Relaxed point defects in MgCdGe2P4 (I-4)

Each is one defect in a periodic cell, named by the atoms that it adds and removes. Nearby atoms may have rearranged, and its site needn't be the most stable one. Unless it was free, the lattice is the bulk crystal's, which may come from another functional.

Na in place of one Mg atom (Cd6Ge12Mg5NaP24, charge +1, atomic moments summing to 1 μB), relaxed in r2SCAN:
48
Lattice="2.8798 -8.6394 -5.3624 2.8798 8.6394 -5.3624 8.6394 -2.8798 5.3624" pbc="T T T"
Cd 5.752 -2.856 -8.056
Cd 5.792 2.807 -8.064
Ge 8.603 0.018 -8.048
P 4.321 -4.484 -6.663
P 7.203 -1.25 -6.685
P 4.296 1.256 -6.679
Mg 2.879 -2.867 -5.357
Mg 8.643 -2.851 -5.38
Ge 5.749 0.002 -5.356
Ge 5.785 -5.741 -5.33
Ge 11.446 0.062 -5.323
Mg 8.634 2.857 -5.319
Ge 5.802 5.67 -5.298
P 4.517 -7.231 -4.117
P 12.77 -4.31 -4.059
P 7.042 -4.262 -4.039
P 4.509 -1.472 -4.022
P 10.248 -1.457 -4.035
P 7.015 1.438 -4.02
P 4.484 4.265 -4.006
Cd 8.647 -5.728 -2.68
Ge 11.531 -2.888 -2.695
Cd 8.635 -0.014 -2.658
Cd 2.918 0.054 -2.682
Ge 11.529 2.812 -2.675
Ge 5.761 2.853 -2.661
Cd 8.611 5.678 -2.717
Ge 5.776 -2.885 -2.648
P 9.876 -9.719 -1.505
P 7.156 -7.344 -1.351
P 1.625 -1.795 -1.449
P 4.354 -4.188 -1.331
P 10.11 -4.125 -1.312
P 7.184 -1.628 -1.283
P 4.354 1.626 -1.283
P 10.096 1.61 -1.292
P 7.164 4.13 -1.311
Ge 8.649 -2.888 0.013
Mg 5.756 -0.019 0.023
Mg 11.509 -0.022 0.014
Ge 8.636 2.889 0.01
P 9.931 -7.213 1.32
P 7.415 -4.368 1.334
P 4.126 -1.427 1.341
P 7.356 1.44 1.308
P 9.884 -1.424 1.357
Ge 8.654 0.063 2.674
Na 8.606 -2.878 5.036

Na in place of one Mg atom (Cd6Ge12Mg5NaP24, charge +3), loosely relaxed in r2SCAN:
48
Lattice="2.8798 -8.6394 -5.3624 2.8798 8.6394 -5.3624 8.6394 -2.8798 5.3624" pbc="T T T"
P 6.298 -0.28 -10.067
Ge 8.322 -0.376 -8.073
Cd 5.477 3.091 -8.034
Cd 5.819 -3.074 -7.812
P 4.464 1.255 -6.681
P 4.209 -4.586 -6.439
P 7.18 -1.464 -6.412
Ge 6.079 -5.366 -5.518
Mg 8.565 2.914 -5.357
Mg 2.908 -2.696 -5.332
Mg 2.99 2.819 -5.326
Mg 8.799 -2.963 -5.169
Ge 5.818 0.007 -5.241
Ge 5.782 5.585 -5.234
P 10.412 -1.425 -4.056
P 13.154 -4.326 -3.95
P 4.47 -1.354 -3.901
P 7.125 1.423 -3.944
P 4.546 4.166 -3.873
P 7.04 -4.245 -3.822
Cd 8.507 5.716 -2.799
Ge 11.715 -2.821 -2.732
Ge 11.486 2.913 -2.678
Cd 8.644 -5.868 -2.575
Ge 5.74 -2.745 -2.558
Cd 8.708 -0.094 -2.628
Ge 5.893 2.796 -2.556
Cd 2.961 0.065 -2.402
P 9.534 -9.245 -2.091
P 6.8 -7.365 -1.507
P 4.287 -4.151 -1.372
P 10.166 -4.075 -1.424
P 10.218 1.566 -1.331
P 7.297 4.162 -1.267
P 7.165 -1.511 -1.15
P 4.478 1.63 -1.062
P 1.452 -1.602 -0.963
Ge 8.444 -8.491 -0.172
Ge 8.915 2.985 -0.084
Ge 8.727 -2.826 -0.027
Mg 5.924 0.088 0.503
P 9.827 -7.04 1.146
P 7.4 -4.285 1.278
P 4.038 -1.444 1.27
P 10.017 -1.446 1.405
P 7.675 1.724 1.358
Ge 8.756 0.124 2.592
Na 8.39 -2.628 3.492

Na in place of one Mg atom (Cd6Ge12Mg5NaP24, charge +2, atomic moments summing to 0.5 μB), loosely relaxed in r2SCAN:
48
Lattice="2.8798 -8.6394 -5.3624 2.8798 8.6394 -5.3624 8.6394 -2.8798 5.3624" pbc="T T T"
Cd 5.736 -2.649 -8.287
Cd 5.633 2.887 -7.949
P 4.365 -4.36 -6.763
P 7.166 -1.164 -6.805
P 4.194 1.242 -6.668
P 12.793 -2.145 -5.84
Ge 5.904 -5.619 -5.438
Mg 8.592 -2.77 -5.44
Ge 5.711 0.002 -5.398
Ge 11.436 -0.341 -5.133
P 12.535 -3.85 -4.382
P 4.524 -1.521 -4.087
P 6.939 1.511 -4.121
P 4.423 4.35 -4.149
P 7.144 -4.241 -4.027
P 4.812 -6.81 -3.754
P 9.927 -1.397 -3.799
Ge 5.647 2.908 -2.791
Ge 5.887 -8.621 -2.676
Ge 5.775 -2.915 -2.692
Cd 2.978 -0.038 -2.701
Cd 8.648 5.728 -2.657
Cd 8.66 -5.786 -2.629
Ge 11.311 -2.806 -2.63
Cd 8.388 0.168 -2.54
P 1.593 -1.785 -1.497
P 4.344 1.621 -1.354
P 7.011 4.183 -1.445
P 7.41 -7.589 -1.282
P 4.459 -4.288 -1.336
P 7.1 -1.631 -1.266
P 10.039 1.711 -1.339
P 10.075 -4.179 -1.248
Ge 8.541 3.036 -0.183
Ge 2.97 -2.979 -0.088
Mg 11.437 0.043 -0.063
Mg 5.912 -5.913 -0.03
Ge 8.566 -2.901 -0.025
Mg 5.766 0.046 0.032
Mg 11.452 -5.819 0.064
Na 0.771 -0.198 0.399
P 7.447 1.532 1.248
P 9.837 -7.331 1.283
P 7.387 -4.353 1.335
P 9.906 -1.52 1.345
P 4.171 -1.443 1.28
Ge 9.014 0.264 2.338
Ge 8.667 -5.816 2.625

Na in place of one Mg atom (Cd12Ge24Mg11NaP48, charge -1), relaxed in r2SCAN:
96
Lattice="8.6394 8.6394 5.3624 8.6394 -8.6394 -5.3624 -5.7596 5.7596 -10.7248" pbc="T T T"
P 4.586 -1.389 -14.731
Cd 2.877 -0.009 -13.431
P 4.36 -4.13 -12.061
P 4.328 1.628 -12.055
P -1.364 1.578 -12.042
Mg 5.729 -0.036 -10.762
Mg 5.765 -5.745 -10.714
Ge 2.884 2.887 -10.725
Ge 8.591 2.851 -10.69
Na 11.519 5.741 -10.683
P 7.402 -4.31 -9.416
P 4.12 -1.432 -9.413
P 1.624 1.426 -9.4
P 7.323 1.364 -9.413
P -1.621 4.326 -9.417
P 4.134 4.344 -9.397
P 9.803 4.264 -9.353
P 1.614 7.178 -9.41
P 7.379 7.192 -9.421
Cd 11.524 2.894 -8.062
Ge 8.609 5.739 -8.053
Ge -2.852 5.785 -8.056
Cd 5.754 -2.883 -8.05
Ge 2.883 0.003 -8.043
Ge 8.629 -0.001 -8.046
Cd -0.004 2.892 -8.042
Cd 5.759 2.876 -8.038
Ge 2.879 5.771 -8.041
Cd 5.768 8.643 -8.049
Cd 0.006 8.663 -8.044
P 7.168 -6.95 -6.699
P 7.22 -1.267 -6.682
P 1.45 -1.243 -6.682
P 4.297 1.255 -6.673
P 10.065 1.257 -6.699
P 1.47 4.508 -6.677
P 7.188 4.516 -6.667
P -1.428 7.019 -6.69
P 4.291 7.035 -6.68
P 10.057 6.997 -6.711
P 1.449 10.269 -6.66
Ge 5.726 -5.721 -5.399
Mg 8.642 -2.885 -5.358
Ge 5.763 -0.009 -5.362
Ge 11.513 0.005 -5.364
Mg 8.636 2.882 -5.389
Ge 11.517 5.749 -5.388
Ge 0.019 5.783 -5.362
Ge 5.736 5.765 -5.354
Mg 8.67 8.602 -5.356
Mg 2.878 8.657 -5.352
Ge 5.792 11.484 -5.4
Ge 0.002 0.015 -5.344
Mg 2.872 2.877 -5.348
P 7.006 -4.298 -4.055
P 7.015 1.466 -4.053
P 10.254 4.298 -4.063
P 10.267 -1.462 -4.044
P 4.504 -1.445 -4.026
P 1.244 1.479 -4.019
P 12.775 1.457 -4.04
P 4.486 4.31 -4.029
P 1.272 7.227 -4.028
P 7.006 7.215 -4.035
P 4.521 10.064 -4.044
Ge 5.769 -2.884 -2.683
Ge 11.528 -2.87 -2.675
Cd 2.864 0.009 -2.657
Cd 8.636 -0.003 -2.697
Cd 14.413 0.011 -2.654
Ge -0.026 2.904 -2.659
Ge 5.757 2.886 -2.685
Ge 11.512 2.89 -2.69
Cd 2.873 5.765 -2.651
Cd 8.646 5.759 -2.685
Ge 5.765 8.652 -2.675
P 7.183 -1.618 -1.324
P 12.935 -1.62 -1.31
P 4.349 1.638 -1.317
P 10.096 1.614 -1.338
P 1.429 4.14 -1.301
P 7.186 4.135 -1.329
P 12.879 4.187 -1.319
P 4.35 7.392 -1.314
P 7.184 9.908 -1.312
Mg 5.75 -0.004 -0.003
Mg 11.518 0.005 0.001
Ge 2.925 2.916 0.032
Ge 8.64 2.865 -0.011
Mg 5.804 5.796 -0.003
Mg 11.487 5.786 0.037
P 9.878 4.314 1.317
P 4.184 4.403 1.313
P 7.405 7.19 1.345
Ge 8.66 5.746 2.699
P 10.122 6.949 4.008

Na in place of one Mg atom (Cd12Ge24Mg11NaP48, atomic moments summing to 0.5 μB), relaxed in r2SCAN:
96
Lattice="8.6394 8.6394 5.3624 8.6394 -8.6394 -5.3624 -5.7596 5.7596 -10.7248" pbc="T T T"
P 4.57 -1.384 -14.734
Cd 2.876 -0.01 -13.408
P 4.36 -4.134 -12.058
P 4.334 1.627 -12.051
P -1.364 1.569 -12.038
Mg 5.736 -0.031 -10.754
Ge -2.835 2.836 -10.748
Ge 8.602 2.842 -10.705
Ge 2.882 2.881 -10.719
Mg 0 5.751 -10.722
Mg 5.756 5.758 -10.72
P 7.393 -4.305 -9.421
P 4.123 -1.428 -9.41
P 1.628 1.42 -9.395
P 7.332 1.378 -9.406
P -1.614 4.321 -9.414
P 4.14 4.335 -9.395
P 9.819 4.263 -9.357
P 1.622 7.171 -9.404
P 7.376 7.19 -9.418
Ge 8.63 -0.003 -8.051
Cd 11.544 2.889 -8.06
Ge -2.861 5.768 -8.065
Cd 5.76 -2.87 -8.049
Ge 2.886 0.001 -8.036
Cd 0.004 2.884 -8.038
Cd 5.756 2.875 -8.03
Ge 8.617 5.749 -8.05
Ge 2.885 5.761 -8.039
Cd 5.765 8.635 -8.036
Cd 0.014 8.654 -8.049
P 7.087 -6.908 -6.774
P 7.221 -1.26 -6.678
P 1.454 -1.244 -6.677
P 4.3 1.252 -6.668
P 10.065 1.257 -6.704
P 1.471 4.502 -6.677
P 7.198 4.511 -6.67
P -1.439 7.022 -6.702
P 4.297 7.023 -6.676
P 10.061 6.996 -6.701
P 1.457 10.257 -6.663
Ge 5.709 -5.7 -5.367
Mg 8.639 -2.875 -5.356
Ge 5.765 -0.004 -5.353
Ge 11.518 -0.001 -5.373
Mg -2.867 2.888 -5.357
Mg 8.639 2.878 -5.381
Ge 11.522 5.746 -5.379
Ge 0.016 5.779 -5.375
Ge 0.003 0.012 -5.346
Mg 2.878 2.876 -5.346
Ge 5.746 5.764 -5.349
Mg 2.886 8.646 -5.347
Mg 8.672 8.6 -5.344
P 10.259 4.296 -4.056
P 7.016 -4.296 -4.044
P 4.51 -1.458 -4.024
P 10.268 -1.457 -4.044
P 1.25 1.467 -4.014
P 7.021 1.462 -4.045
P 12.778 1.461 -4.04
P 4.498 4.302 -4.028
P 1.266 7.223 -4.034
P 7.016 7.208 -4.029
P 4.527 10.056 -4.037
Ge 5.768 -2.888 -2.669
Ge 11.524 -2.878 -2.685
Cd 2.878 0.003 -2.656
Cd 8.637 -0.006 -2.687
Cd 14.39 -0.047 -2.694
Ge -0.006 2.916 -2.677
Ge 5.768 2.884 -2.679
Ge 11.512 2.886 -2.678
Cd 2.877 5.761 -2.668
Cd 8.651 5.755 -2.676
Ge 5.773 8.641 -2.671
P 7.187 -1.625 -1.321
P 12.931 -1.63 -1.311
P 4.356 1.629 -1.317
P 10.101 1.61 -1.331
P 1.423 4.145 -1.301
P 7.195 4.129 -1.323
P 12.884 4.198 -1.323
P 4.351 7.381 -1.317
P 7.187 9.902 -1.31
Na 17.244 0.023 -0.038
Ge 2.922 2.908 0.015
Ge 8.643 2.86 -0.005
Mg 5.803 5.779 -0.007
Mg 11.482 5.787 0.043
P 9.886 4.308 1.325
P 4.178 4.383 1.314
P 7.415 7.175 1.342
Ge 8.666 5.737 2.704
P 10.134 6.943 4.018
